Relaxed structures: amorphous SiO2/HfO2 with an oxide layer of 50% Li and 50% Zr

Each slab has the added oxide between SiO2 below and HfO2 above. Learned potentials melted, quenched and relaxed it. DFT then relaxed only its middle, for up to 12 steps.

A slab (Hf24Li4O106Si24Zr4), relaxed in r2SCAN:
162
Lattice="10.5 0 0 0 10.5 0 0 0 28" pbc="T T F"
O 7.79 6.24 5.089
O 4.939 6.402 5.141
O 10.41 6.859 5.08
O 6.233 4.165 5.314
O 9.533 4.225 5.42
O 2.525 7.428 5.464
O 0.733 9.463 5.451
O 2.498 0.951 5.629
Si 6.339 5.727 5.645
O 10.414 1.648 5.736
O 7.831 2.153 5.711
Si 9.263 5.832 5.672
Si 0.988 7.881 5.8
O 5.089 1.95 5.873
Si 1.001 0.464 6.077
Si 9.294 2.764 6.145
Si 6.422 2.822 6.182
Si 3.802 6.824 6.256
Si 3.625 1.691 6.541
O 2.949 3.075 7.028
O 4.55 7.909 7.221
O 3.467 5.588 7.29
O 6.349 5.993 7.251
O 9.305 6.053 7.296
O 0.857 7.606 7.402
O 1.061 4.887 7.639
O 0.977 0.293 7.683
O 7.126 8.416 7.726
O 3.947 0.714 7.774
O 9.174 3.035 7.769
O 6.599 3.22 7.769
Si 2.572 4.368 7.902
Si 0.24 6.236 8.032
Si 5.906 7.375 7.956
O 9.079 9.995 8.415
O 6.504 0.295 8.519
Si 7.905 3.385 8.746
Si 7.565 9.588 8.745
Si 0.097 10.274 8.934
Si 4.977 0.547 9.002
O 2.757 3.967 9.434
O 7.503 4.807 9.522
O 5.686 6.883 9.474
O 0.1 6.253 9.649
O 0.897 9.105 9.751
O 4.549 9.736 9.846
O 10.456 0.929 10.005
O 4.915 1.834 10.008
O 8.345 2.512 10.034
O 7.517 9.242 10.309
Si 6.557 5.828 10.376
Si 9.753 2.127 10.778
O 0.501 3.185 10.761
Si 2.026 3.738 10.863
Si 0.397 6.01 11.246
O 5.465 5.083 11.343
O 7.449 6.822 11.296
Si 1.31 8.917 11.316
Si 4.368 9.502 11.444
O 1.812 5.216 11.479
Si 4.467 1.986 11.567
O 2.92 8.796 11.609
O 3.059 2.796 11.697
Si 7.223 8.391 11.658
O 0.713 7.486 11.885
O 5.622 8.653 12.036
O 9.743 5.285 12.088
O 4.341 0.48 12.156
O 9.201 1.742 12.236
O 0.647 9.999 12.264
O 5.643 2.78 12.414
Si 5.639 4.406 12.823
O 8.268 8.822 12.781
Li 7.426 1.947 12.934
Zr 9.583 0.027 13.451
O 6.98 5.031 13.474
Li 0.957 7.85 13.837
Zr 9.071 4.615 13.879
O 4.515 4.648 13.99
O 7.667 0.461 14.265
Li 8.779 7.878 14.306
O 0.16 1.311 14.51
O 10.235 9.023 14.748
O 8.097 3.066 14.751
O 0.443 4.156 14.788
Li 5.828 5.994 14.816
O 9.359 6.241 14.964
O 5.287 2.228 15.242
O 1.677 7.341 15.582
Hf 7.17 1.587 15.704
Zr 4.267 3.686 15.852
Zr 0.361 2.34 16.08
Hf 0.454 5.681 16.194
O 4.966 5.646 16.513
O 4.904 8.517 16.538
Hf 0.55 8.928 16.537
O 2.388 3.045 16.578
O 1.238 0.371 16.804
O 8.962 1.514 16.78
O 9.82 4.17 16.98
Hf 3.396 7.242 16.976
O 2.245 5.46 17.332
O 9.211 9.375 17.389
O 6.136 0.544 17.468
O 5.657 3.425 17.605
O 10.259 7.136 17.589
O 2.319 8.782 17.704
O 7.086 7.27 18.246
Hf 5.683 8.929 18.285
Hf 5.716 5.495 18.438
Hf 9.207 0.598 18.54
O 0.247 2.115 18.524
Hf 2.274 0.165 18.561
Hf 2.27 3.751 18.615
O 3.441 1.927 18.713
O 4.525 7.175 18.679
Hf 5.616 1.859 18.834
Hf 9.21 3.615 18.761
Hf 8.851 7.951 18.77
O 7.786 2.019 19.074
O 4.009 4.617 19.23
O 7.575 4.81 19.179
O 7.651 9.696 19.245
O 4.205 10.045 19.189
O 0.493 4.58 19.286
O 0.432 10.045 19.265
O 2.277 3.299 20.845
O 5.775 3.298 20.845
O 9.276 3.298 20.846
O 2.274 8.548 20.846
O 5.776 8.549 20.848
O 9.276 8.549 20.848
O 2.277 0.574 21.041
O 5.778 0.573 21.041
O 9.275 0.572 21.045
O 2.279 5.824 21.038
O 5.775 5.823 21.041
O 9.277 5.822 21.044
Hf 0.527 4.71 21.329
Hf 4.027 4.709 21.33
Hf 7.525 4.71 21.33
Hf 0.526 9.959 21.332
Hf 4.026 9.96 21.33
Hf 7.526 9.959 21.334
Hf 2.278 2.046 22.428
Hf 5.777 2.044 22.428
Hf 9.276 2.045 22.43
Hf 2.278 7.294 22.428
Hf 5.776 7.294 22.43
Hf 9.277 7.294 22.431
O 0.527 3.336 22.799
O 4.026 3.337 22.801
O 7.522 3.336 22.8
O 0.526 8.584 22.803
O 4.022 8.588 22.8
O 7.526 8.587 22.806
O 0.527 0.897 22.855
O 4.028 0.897 22.855
O 7.525 0.897 22.859
O 0.529 6.144 22.854
O 4.027 6.147 22.857
O 7.525 6.148 22.855

A slab (Hf24Li4O106Si24Zr4), relaxed in r2SCAN:
162
Lattice="10.5 0 0 0 10.5 0 0 0 28" pbc="T T F"
O 7.074 5.351 5.149
O 8.519 3.264 5.219
O 4.987 6.878 5.308
O 9.658 9.838 5.34
O 0.181 1.954 5.488
O 0.359 4.674 5.5
O 10.15 7.222 5.511
O 5.812 2.971 5.587
O 3.707 4.437 5.623
O 2.232 6.563 5.578
O 7.643 7.976 5.589
Si 7.146 3.866 5.817
Si 6.57 6.749 5.799
Si 9.993 3.36 5.911
Si 3.713 6.039 5.971
Si 9.18 8.419 6.016
Si 0.029 0.477 6.139
Si 0.732 6.16 6.08
O 3.584 1.677 6.232
Si 4.358 3.107 6.321
O 1.559 10.446 6.348
Si 2.772 0.63 7.19
O 7.267 3.893 7.442
O 6.54 6.491 7.387
O 9.819 3.483 7.522
O 9.779 0.637 7.584
O 3.912 6.239 7.575
O 9.44 8.628 7.635
O 0.684 6.24 7.71
O 3.672 9.899 7.792
O 4.418 3.445 7.891
O 2.139 1.494 8.418
Si 8.556 4.02 8.397
Si 5.299 6.483 8.399
O 8.817 5.601 8.72
Si 9.726 9.904 8.66
O 5.387 8.049 8.915
Si 10.28 6.228 9.045
Si 4.301 9.274 9.165
Si 4.508 3.892 9.428
Li 7.374 8.5 9.388
O 5.432 5.266 9.462
O 0.681 10.081 9.457
O 8.451 9.981 9.597
Si 1.476 0.972 9.802
O 8.551 3.133 9.784
O 10.009 7.596 9.897
O 5.123 10.488 9.868
O 5.061 2.565 10.14
O 0.485 5.242 10.111
O 3.253 8.603 10.194
O 3.175 4.258 10.302
O 0.433 2.05 10.368
O 2.814 0.944 10.759
Si 4.447 1.187 10.774
Li 7.585 0.319 11.01
Si 9.52 2.54 11.001
O 7.69 7.784 11.248
Si 9.357 7.809 11.388
O 3.769 6.411 11.59
Si 0.143 5.15 11.695
Si 3.682 8.026 11.683
Si 3.098 4.966 11.766
O 8.901 1.376 11.927
O 5.218 8.508 11.909
O 9.881 3.779 11.996
O 5.017 1.196 12.246
O 9.671 6.369 12.162
O 9.832 9.047 12.219
O 1.605 5.247 12.386
Si 6.711 8.339 12.484
O 2.687 8.588 12.784
O 7.297 9.777 12.912
O 3.665 4.026 12.973
Zr 9.088 0.015 13.558
O 6.734 7.245 13.678
Zr 4.449 2.264 13.869
Li 8.432 6.368 13.893
O 3.071 0.954 14.267
Zr 2.409 9.615 14.481
O 6.215 2.558 14.602
O 3.977 6.362 14.558
O 0.286 9.837 14.592
O 0.786 4.394 14.904
O 8.583 4.501 14.883
Hf 2.691 4.927 14.933
O 8.643 1.294 15.013
O 10.06 6.735 15.006
Zr 5.501 7.262 15.33
O 4.415 8.985 15.287
Si 9.981 5.173 15.416
O 3.788 3.452 15.59
O 8.238 8.604 15.696
Hf 7.744 2.854 15.756
O 1.959 8.429 16.024
Hf 10.415 8.428 16.152
O 5.95 5.625 16.711
O 2.794 5.415 16.925
O 2.735 0.424 17.003
O 9.868 5.13 17.01
O 5.934 0.142 17.127
O 6.258 2.955 17.329
O 5.811 8.061 17.289
Hf 4.059 9.453 17.299
O 9.57 9.963 17.342
Hf 4.579 4.189 17.37
Hf 7.542 9.329 17.38
O 8.809 2.556 17.643
O 0.446 7.564 17.947
Hf 2.105 6.63 18.424
O 0.674 2.52 18.529
O 3.438 8.038 18.471
Hf 9.72 0.966 18.597
Hf 5.86 1.437 18.626
O 4.068 2.646 18.586
Hf 9.73 4.148 18.607
Hf 6.408 6.483 18.604
Hf 2.401 1.417 18.656
O 7.845 7.907 18.737
O 4.613 5.379 19.045
O 4.302 0.13 19.121
O 7.745 0.337 19.056
O 7.884 5.095 19.104
O 0.934 0.045 19.201
O 0.891 5.136 19.223
Li 9.608 7.721 19.287
O 2.6 1.293 20.768
O 6.105 1.289 20.768
O 9.602 1.292 20.771
O 2.599 6.543 20.77
O 6.104 6.54 20.765
O 9.605 6.541 20.765
O 2.603 4.014 20.965
O 6.103 4.012 20.958
O 9.604 4.013 20.967
O 2.602 9.265 20.967
O 6.104 9.261 20.961
O 9.602 9.264 20.962
Hf 4.353 5.128 21.249
Hf 7.853 5.127 21.248
Hf 0.853 5.129 21.253
Hf 0.851 10.379 21.254
Hf 4.353 10.377 21.25
Hf 7.853 10.379 21.252
Hf 2.603 2.541 22.354
Hf 6.103 2.542 22.351
Hf 9.602 2.541 22.357
Hf 2.602 7.792 22.355
Hf 6.103 7.79 22.351
Hf 9.602 7.79 22.351
O 0.852 1.247 22.728
O 4.352 1.245 22.723
O 7.853 1.246 22.727
O 0.85 6.496 22.728
O 4.355 6.494 22.724
O 7.854 6.496 22.721
O 0.853 3.689 22.781
O 4.354 3.687 22.776
O 7.849 3.689 22.778
O 0.85 8.939 22.779
O 4.353 8.936 22.777
O 7.851 8.938 22.778

A slab (Hf24Li4O106Si24Zr4), relaxed in r2SCAN:
162
Lattice="10.5 0 0 0 10.5 0 0 0 28" pbc="T T F"
O 1.726 0.815 5.19
O 8.563 4.352 5.244
O 8.873 7.211 5.324
O 9.904 9.843 5.312
O 4.494 1.259 5.389
O 7.326 1.817 5.514
O 9.898 2.016 5.549
O 2.766 3.223 5.572
O 5.592 3.574 5.796
Si 0.227 0.651 5.853
Si 2.967 1.622 5.883
Si 8.563 2.838 5.93
Si 8.208 5.837 5.9
O 6.58 5.995 5.853
Si 5.797 2.002 6.057
O 1.761 5.754 6.076
Si 9.53 8.482 6.139
Si 2.728 4.519 6.525
Si 5.654 4.928 6.661
O 0.451 7.987 6.693
O 4.114 5.325 6.787
Si 1.43 6.865 7.227
O 8.553 8.902 7.352
O 0.432 0.506 7.468
O 2.876 1.287 7.477
O 8.455 3.114 7.543
O 8.64 5.703 7.471
O 5.712 1.647 7.628
O 4.416 9.692 7.802
O 2.188 3.916 7.941
O 2.737 7.598 7.858
O 6.353 4.644 8.107
Si 7.969 4.474 8.318
Si 5.367 0.319 8.489
Si 1.719 0.686 8.452
O 0.811 6.047 8.479
Li 0.399 4.282 8.67
Si 3.371 8.795 8.661
Si 8.082 9.222 8.85
O 6.681 10.021 8.77
O 2.211 9.821 9.12
Si 2.803 4.255 9.522
O 9.217 10.18 9.514
O 0.875 1.373 9.695
O 7.887 7.862 9.682
O 8.459 4.374 9.825
O 3.509 5.683 9.788
O 4.809 0.791 9.935
O 4.069 8.259 10.01
O 3.865 3.148 10.063
Li 0.409 6.136 10.297
Si 10.002 0.759 10.409
O 1.439 4.194 10.371
O 6.473 2.807 10.641
O 9.024 2.015 10.73
O 5.849 6.462 10.654
Si 4.271 6.784 10.715
Si 4.961 2.191 10.804
Si 7.999 3.232 10.94
Si 7.036 7.531 11.055
Li 4.893 9.824 11.539
O 6.452 8.823 11.741
O 10.321 0.019 11.822
O 8.044 6.666 11.97
O 10.381 5.542 12.12
O 3.673 6.956 12.199
O 4.719 1.714 12.297
O 8.275 3.966 12.348
Zr 1.296 4.006 12.457
O 1.185 2.025 12.636
Si 8.866 5.496 12.682
Si 0.349 0.773 13.163
O 2.896 4.248 13.452
O 4.31 9.745 13.513
Li 6.671 9.112 13.56
Zr 3.915 7.9 13.973
O 9.605 1.297 14.13
O 1.166 10.251 14.097
Zr 5.01 1.135 14.251
O 0.472 4.022 14.348
O 8.621 5.605 14.272
O 6.862 0.462 14.434
O 5.738 7.492 14.541
O 5.608 3.159 14.557
O 8.253 8.532 14.593
O 2.096 8.013 14.932
O 3.279 1.815 15.247
Hf 9.578 2.938 15.3
Hf 2.37 3.706 15.324
Zr 7.493 6.882 15.341
Si 1.235 9.284 15.404
Hf 8.415 10.284 15.549
Si 6.201 3.875 15.83
O 7.845 3.723 16.019
O 2.824 5.368 16.151
O 5.914 5.412 16.206
O 10.292 9.354 16.197
O 0.756 2.747 16.379
O 4.856 0.007 16.485
O 2.025 9.872 16.724
O 8.938 1.566 16.766
O 7.382 9.724 17.024
Hf 3.216 0.924 17.099
O 5.834 2.882 17.124
O 0.583 6.505 17.297
O 7.946 6.564 17.316
O 2.941 2.947 17.573
O 4.313 7.439 17.582
Hf 2.629 6.34 17.853
Hf 7.869 2.844 18.02
Hf 5.851 6.392 18.248
O 9.554 3.952 18.277
Hf 0.542 9.501 18.339
Hf 5.905 10.046 18.255
Hf 0.892 3.03 18.375
Hf 9.632 6.408 18.48
O 4.211 5.101 18.637
Hf 4.659 3.177 18.721
O 1.385 1.029 18.751
O 4.352 1.088 18.759
O 9.569 8.321 18.807
O 7.072 1.194 18.902
O 6.817 4.47 18.907
O 1.874 8.19 18.892
O 1.665 4.737 18.958
O 6.521 8.185 18.957
O 0.389 2.895 20.518
O 5.639 2.895 20.524
O 0.387 6.396 20.52
O 5.637 6.398 20.525
O 0.387 9.895 20.52
O 5.636 9.896 20.525
O 2.918 2.896 20.718
O 8.166 2.897 20.722
O 2.916 6.396 20.719
O 8.164 6.399 20.723
O 2.915 9.896 20.719
O 8.164 9.897 20.722
Hf 1.804 1.146 21.002
Hf 7.053 1.147 21.01
Hf 1.805 4.644 21.003
Hf 7.054 4.647 21.009
Hf 1.803 8.146 21.003
Hf 7.051 8.147 21.012
Hf 4.39 2.895 22.109
Hf 9.642 2.896 22.106
Hf 4.387 6.395 22.109
Hf 9.64 6.396 22.106
Hf 4.387 9.896 22.11
Hf 9.64 9.896 22.106
O 0.435 1.147 22.474
O 3.242 1.147 22.532
O 5.684 1.145 22.482
O 8.495 1.147 22.535
O 0.436 4.644 22.474
O 3.244 4.646 22.533
O 5.684 4.645 22.479
O 8.496 4.649 22.534
O 0.435 8.146 22.477
O 3.242 8.146 22.531
O 5.683 8.146 22.484
O 8.495 8.148 22.535

A slab (Hf24Li4O106Si24Zr4), relaxed in r2SCAN:
162
Lattice="10.5 0 0 0 10.5 0 0 0 28" pbc="T T F"
O 9.453 1.031 5.145
O 0.976 9.902 5.137
O 2.692 1.472 5.157
O 9.105 8.671 5.344
O 3.424 9.337 5.33
O 3.265 4.152 5.38
O 4.354 6.725 5.403
O 8.498 3.562 5.527
Si 9.963 10.041 5.656
O 0.69 3.065 5.775
O 5.934 4.643 5.815
Si 2.359 10.477 5.752
Si 9.647 2.476 5.94
Si 2.338 2.895 5.908
O 8.193 6.123 5.87
Si 4.397 5.188 6.018
Si 4.208 8.184 6.15
Si 7.524 4.675 6.255
O 5.645 8.907 6.429
Si 8.807 7.499 6.477
O 10.143 7.243 7.34
O 9.979 10.101 7.279
O 2.252 0.192 7.384
O 9.347 2.107 7.503
O 2.799 2.696 7.464
O 3.351 7.867 7.503
O 7.481 0.161 7.63
O 3.961 5.355 7.586
O 7.769 8.031 7.584
Si 6.704 9.219 7.614
O 7.533 4.379 7.841
Si 9.003 0.622 8.06
Si 2.952 1.328 8.329
Si 3.072 6.487 8.339
O 1.5 6.109 8.472
O 4.458 0.77 8.592
Si 0.123 6.824 8.835
O 5.883 9.061 8.979
Si 7.218 4.265 9.4
O 9.226 0.64 9.634
O 9.786 5.692 9.623
O 2.072 1.428 9.679
O 5.826 3.445 9.681
Si 5.022 10.21 9.678
O 3.567 6.823 9.869
O 0.295 8.069 9.873
O 6.97 5.739 10.046
O 8.489 3.576 10.155
O 0.739 3.603 10.443
O 5.986 0.606 10.565
Si 9.835 4.397 10.61
O 3.912 9.413 10.551
Si 1.875 2.51 10.886
O 3.407 3.123 10.958
Si 9.034 0.075 11.122
Si 4.952 3.516 11.059
Si 4.01 7.815 11.091
O 8.614 8.978 11.092
Si 10.201 8.523 11.32
O 5.596 7.518 11.444
Si 6.232 6.048 11.45
O 4.979 5.015 11.649
O 0.059 10.149 11.713
O 8.085 1.095 11.914
Si 6.463 1.114 11.999
O 5.833 2.638 12.151
O 9.65 4.826 12.16
O 1.465 1.866 12.278
Li 3.137 9.816 12.322
O 0.102 7.612 12.535
O 3.259 7.926 12.482
O 7.175 5.688 12.702
O 5.869 0.222 13.149
Si 8.564 5.114 13.351
O 3.021 0.283 13.944
Zr 0.972 0.699 13.904
Li 6.298 3.442 13.895
Li 4.359 7.975 14.047
O 9.471 0.873 14.109
O 8.225 3.692 14.081
O 9.004 6.239 14.386
Zr 0.134 7.375 14.558
Zr 4.781 0.485 14.814
Li 1.731 4.034 15.024
O 0.823 9.32 14.997
O 0.857 2.3 15.14
O 5.599 2.305 15.15
O 1.21 5.851 15.123
O 5.385 9.121 15.197
Zr 9.119 2.302 15.33
O 7.846 1.358 16.642
O 10.125 7.563 16.67
O 10.023 3.745 16.781
O 10.232 0.641 16.923
O 5.182 0.487 16.988
O 2.314 0.556 16.976
O 2.112 4.031 16.996
O 7.383 4.13 17.001
O 4.87 4.207 16.953
O 4.812 7.282 16.962
O 7.35 7.428 16.999
Hf 6.068 2.463 17.138
O 2.081 7.567 17.07
Hf 5.955 8.976 17.12
Hf 0.943 5.808 17.186
Hf 0.913 9.358 17.163
Hf 0.973 2.255 17.359
Hf 6.09 5.754 17.501
Hf 8.769 0.628 18.434
Hf 8.798 7.57 18.389
Hf 3.626 0.507 18.515
Hf 8.779 3.997 18.482
Hf 3.531 4.052 18.509
O 9.898 5.781 18.51
Hf 3.468 7.493 18.528
O 4.656 2.315 18.638
O 9.923 9.283 18.575
O 4.642 9.188 18.658
O 7.401 9.445 18.691
O 9.978 2.3 18.822
O 7.385 2.296 18.939
O 2.132 5.772 18.912
O 2.142 9.345 18.927
O 2.202 2.289 18.974
O 4.679 5.768 18.953
O 7.436 5.792 19.004
O 3.3 0.558 20.607
O 8.551 0.557 20.608
O 3.3 4.052 20.605
O 8.55 4.054 20.61
O 3.299 7.557 20.602
O 8.548 7.555 20.607
O 0.772 0.561 20.803
O 6.022 0.553 20.796
O 6.022 4.05 20.801
O 0.77 4.056 20.801
O 0.771 7.557 20.803
O 6.021 7.551 20.799
Hf 1.89 2.308 21.091
Hf 7.14 2.302 21.089
Hf 1.885 5.806 21.086
Hf 7.136 5.802 21.09
Hf 1.887 9.308 21.089
Hf 7.138 9.303 21.089
Hf 4.554 0.552 22.19
Hf 9.803 0.557 22.194
Hf 4.551 4.05 22.19
Hf 9.802 4.054 22.193
Hf 4.549 7.551 22.187
Hf 9.799 7.555 22.193
O 0.451 2.308 22.619
O 3.259 2.306 22.566
O 5.701 2.299 22.615
O 8.508 2.306 22.566
O 0.447 5.804 22.615
O 3.255 5.807 22.558
O 5.696 5.8 22.614
O 8.504 5.809 22.565
O 0.448 9.307 22.614
O 3.256 9.303 22.562
O 5.698 9.302 22.612
O 8.506 9.306 22.565

A slab (Hf24Li4O106Si24Zr4), relaxed in r2SCAN:
162
Lattice="10.5 0 0 0 10.5 0 0 0 28" pbc="T T F"
O 9.097 1.572 5.031
O 8.231 4.339 5.119
O 7.171 6.848 5.121
O 8.261 9.441 5.176
O 0.413 10.182 5.42
Si 9.341 0.075 5.682
Si 8.939 3.014 5.822
O 5.529 4.785 5.791
Si 7.1 5.345 5.801
Si 7.196 8.347 5.808
O 5.653 8.899 5.826
O 3.192 10.084 5.772
O 5.599 0.946 6.005
O 2.897 3.779 6.244
O 10.487 3.394 6.333
Si 4.717 10.113 6.391
Si 1.708 10.411 6.403
O 1.726 1.472 6.842
O 7.702 2.66 6.846
Si 4.393 4.19 6.849
Si 1.526 3.075 6.907
Si 6.295 1.896 7.143
O 9.164 0.213 7.299
O 7.702 8.119 7.338
O 7.541 5.536 7.361
O 5.116 2.912 7.545
O 1.435 9.415 7.66
O 4.487 10.1 8.001
O 4.138 5.215 8.082
O 6.744 0.899 8.335
Si 7.386 6.855 8.304
O 1.603 3.578 8.441
Li 2.149 5.62 8.5
Si 8.28 0.438 8.62
O 1.009 6.99 8.818
O 5.848 6.997 8.803
Si 1.697 8.407 8.904
O 3.323 8.22 9.123
O 8.989 1.718 9.355
Si 4.977 5.732 9.397
Si 4.37 9.418 9.478
O 8.309 9.748 9.666
O 8.048 7.252 9.756
O 5.809 4.428 9.923
Si 1.494 3.097 10.02
O 5.815 9.067 10.138
O 1.156 9.322 10.149
O 1.636 1.509 10.191
O 0.018 3.617 10.374
Si 7.386 8.675 10.43
O 3.916 6.136 10.519
Li 0.203 6.66 10.53
O 3.567 10.365 10.547
Si 9.261 2.617 10.664
Si 1.959 0.043 10.839
O 2.663 3.878 10.829
O 8.052 3.65 10.955
Si 6.653 4.319 11.327
Si 2.831 5.43 11.528
O 1.472 6.157 11.706
O 9.652 1.741 11.936
O 6.61 5.803 11.887
O 7.594 8.781 12.004
Li 4.034 3.11 12.405
O 1.5 10.476 12.369
O 5.986 3.359 12.531
O 3.608 5.064 12.923
O 9.79 9.056 13.353
Si 8.189 8.769 13.541
O 0.565 3.722 13.64
Si 0.692 9.85 13.64
Zr 6.006 6.47 13.7
O 7.836 1.928 13.895
Hf 9.806 2.183 13.855
O 3.147 2.558 13.924
O 4.62 7.851 13.904
Si 6.712 3.03 14.015
O 7.746 7.31 14.075
O 7.625 4.423 14.308
Zr 2.227 4.357 14.363
O 1.73 8.938 14.433
O 0.291 0.64 14.551
O 7.43 9.783 14.55
O 5.615 2.681 15.13
Hf 3.219 7.964 15.273
O 5.507 5.669 15.406
O 2.164 6.24 15.408
O 9.69 5.881 15.519
Hf 3.817 1.822 15.632
Si 8.669 4.652 15.569
O 4.444 10.359 15.612
O 9.57 3.289 15.767
O 2.465 3.441 16.233
Zr 6.332 9.904 16.206
O 7.675 4.816 16.886
Zr 0.458 6.637 16.857
O 9.798 8.395 16.919
O 2.037 0.976 16.994
O 7.134 0.981 17.014
O 4.359 7.632 17.036
O 7 8.12 17.043
O 1.895 8.358 17.03
O 9.911 1.07 17.142
Hf 0.642 2.714 17.219
Hf 5.928 6.274 17.223
Li 6.183 2.717 17.368
O 0.891 4.758 17.538
Hf 0.495 9.928 17.469
O 4.414 2.19 17.587
O 4.612 5.1 18.102
Hf 2.787 4.63 18.489
O 9.614 6.404 18.511
Hf 8.381 1.123 18.596
Hf 8.418 8.212 18.563
Hf 3.216 8.3 18.606
O 4.41 9.88 18.563
Hf 3.312 1.003 18.652
O 9.736 3 18.681
Hf 8.584 4.623 18.743
O 1.98 2.793 19.013
O 2.149 6.474 19.014
O 9.687 9.866 18.961
O 7.22 2.92 19.067
O 7.088 6.353 19.052
O 1.86 9.869 19.085
O 7.227 9.887 19.125
O 3.068 1.136 20.722
O 8.32 1.144 20.728
O 3.07 4.64 20.723
O 8.32 4.634 20.728
O 3.07 8.138 20.727
O 8.319 8.138 20.727
O 0.541 1.138 20.917
O 5.792 1.14 20.918
O 0.543 4.64 20.919
O 5.792 4.637 20.921
O 0.541 8.139 20.921
O 5.793 8.138 20.922
Hf 1.657 2.889 21.203
Hf 6.91 2.888 21.214
Hf 1.658 6.389 21.209
Hf 6.907 6.387 21.211
Hf 1.657 9.889 21.207
Hf 6.907 9.89 21.209
Hf 4.321 1.137 22.307
Hf 9.573 1.138 22.312
Hf 4.32 4.636 22.31
Hf 9.573 4.637 22.312
Hf 4.322 8.137 22.311
Hf 9.572 8.138 22.311
O 0.221 2.887 22.732
O 3.026 2.889 22.677
O 5.468 2.886 22.736
O 8.277 2.891 22.691
O 0.219 6.388 22.735
O 3.026 6.389 22.684
O 5.468 6.387 22.735
O 8.277 6.39 22.684
O 0.219 9.889 22.735
O 3.027 9.892 22.682
O 5.467 9.888 22.733
O 8.277 9.892 22.682

A slab (Hf24Li4O106Si24Zr4), relaxed in r2SCAN:
162
Lattice="10.5 0 0 0 10.5 0 0 0 29" pbc="T T F"
O 8.393 4.509 5.472
O 8.244 7.063 5.462
O 7.973 9.884 5.547
O 0.347 5.81 5.683
O 7.394 2.097 5.814
O 5.726 4.216 5.947
O 3.001 4.612 5.976
Si 9.213 5.822 5.998
O 9.852 1.128 6.15
Si 8.248 0.815 6.323
Si 7.237 3.66 6.251
Si 8.273 8.459 6.303
O 0.649 3.451 6.394
Si 1.443 4.853 6.487
O 4.195 2.248 6.583
Si 4.308 3.884 6.67
O 9.821 8.393 6.74
Si 0.405 1.994 7.03
O 1.873 1.411 7.281
O 9.158 5.789 7.625
O 1.326 9.439 7.55
Si 3.43 1.327 7.671
O 7.431 8.527 7.719
O 3.8 10.243 7.775
O 7.784 0.582 7.876
O 7.485 3.846 7.863
O 1.698 5.361 8.017
Si 0.031 8.687 8.143
O 4.382 4.26 8.274
O 3.086 7.684 8.337
O 10.147 2.132 8.426
Si 2.68 9.255 8.398
Si 8.338 4.94 8.721
Si 7.905 9.722 8.757
Si 1.965 6.646 8.956
O 0.535 7.417 9.013
O 3.798 1.893 9.143
O 9.495 9.501 9.087
Si 4.612 3.281 9.554
O 7.379 5.896 9.553
O 9.339 4.24 9.757
Si 9.827 2.694 9.89
O 6.763 9.774 9.871
O 2.46 9.601 10.038
O 6.064 2.891 10.099
Li 5.047 0.28 10.156
O 8.544 1.854 10.45
O 2.486 6.213 10.411
O 0.738 2.696 10.638
O 5.178 6.488 10.609
O 3.825 4.099 10.743
Si 6.801 6.5 10.929
Si 3.884 5.759 11.138
Si 7.095 2.083 11.17
O 7.415 7.911 11.252
O 6.26 0.777 11.572
Si 6.849 9.513 11.572
Si 1.925 9.57 11.649
O 0.37 9.012 11.759
Zr 1.883 3.707 11.934
O 8.312 9.997 12.142
O 1.875 0.633 12.179
O 7.05 5.537 12.188
O 7.406 2.996 12.439
O 5.514 9.057 12.401
O 0.773 5.195 12.523
O 3.537 5.798 12.673
Li 1.857 6.869 12.741
O 2.799 8.651 12.654
Si 9.656 9.424 12.812
O 0.535 2.708 13.278
Si 7.176 4.353 13.27
O 3.074 3.314 13.441
Si 0.996 1.156 13.481
O 10.233 0.191 13.662
O 9.287 8.26 13.862
O 5.844 4.245 14.144
Hf 4.518 8.619 14.136
O 8.513 4.557 14.199
Zr 0.118 4.528 14.327
Zr 3.946 4.714 14.564
O 1.889 1.117 14.778
O 1.926 5.424 15.001
O 6.252 9.084 14.975
O 4.498 6.803 15.073
Hf 7.904 8.14 15.312
O 7.141 6.334 15.57
O 3.506 9.706 15.55
Si 2.911 0.686 15.923
O 10.097 3.353 15.919
O 10.085 6.028 15.875
O 4.173 1.677 16.041
Hf 8.446 4.896 16.375
O 4.277 4.43 16.625
Hf 1.42 6.16 16.791
Hf 5.52 6.226 16.999
O 8.594 8.601 17.045
O 6.84 3.886 17.107
Li 5.15 9.682 17.237
O 1.952 0.944 17.265
Zr 5.336 2.512 17.431
O 6.268 0.707 17.644
O 1.157 7.952 17.595
O 3.367 6.592 17.73
O 5.905 8.009 17.684
Hf 0.012 2.795 17.83
O 1.551 4.474 17.842
Li 10.247 9.305 17.84
O 7.629 6.111 17.954
O 9.031 1.609 18.133
O 9.288 4.326 18.233
O 3.709 9.788 18.682
O 3.751 2.635 18.788
Hf 7.624 8.064 18.821
Hf 3.299 4.745 18.929
O 5.301 5.347 18.981
Hf 2.589 8.153 18.99
Hf 7.548 0.714 19.139
Hf 2.54 0.862 19.195
Hf 7.445 4.489 19.23
O 6.493 2.639 19.346
O 8.986 9.702 19.311
O 1.29 9.71 19.537
O 0.952 2.205 19.579
O 2.022 6.306 19.888
O 6.527 9.314 19.959
O 7.266 6.624 20.411
O 9.556 7.718 20.621
O 8.902 3.831 20.754
O 3.878 4.258 20.945
Hf 10.303 9.788 21.019
O 3.895 0.878 21.104
O 6.509 0.876 21.054
O 9.216 0.981 21.082
O 6.406 4.323 21.063
O 3.945 7.728 21.069
O 1.124 4.351 21.287
Hf 0.454 6.347 21.27
Hf 5.385 2.604 21.44
Hf 0.053 2.549 21.547
Hf 5.492 6.138 21.47
O 1.196 0.692 21.612
O 1.217 8.295 21.817
Hf 5.292 9.817 21.783
Hf 8.067 7.559 22.142
O 6.091 8.086 22.272
Hf 7.978 4.251 22.465
O 9.37 5.984 22.478
Hf 7.846 0.938 22.618
Hf 2.672 4.353 22.59
O 8.806 9.459 22.581
Hf 2.912 7.7 22.727
Hf 2.771 1.074 22.751
O 6.739 2.69 22.948
O 4.019 2.675 22.98
O 6.94 5.925 22.968
O 4.097 5.966 22.989
O 1.642 6.109 23.031
O 9.214 2.607 23.1
O 1.541 2.683 23.152
O 3.473 9.655 23.175
O 6.229 10.495 23.358
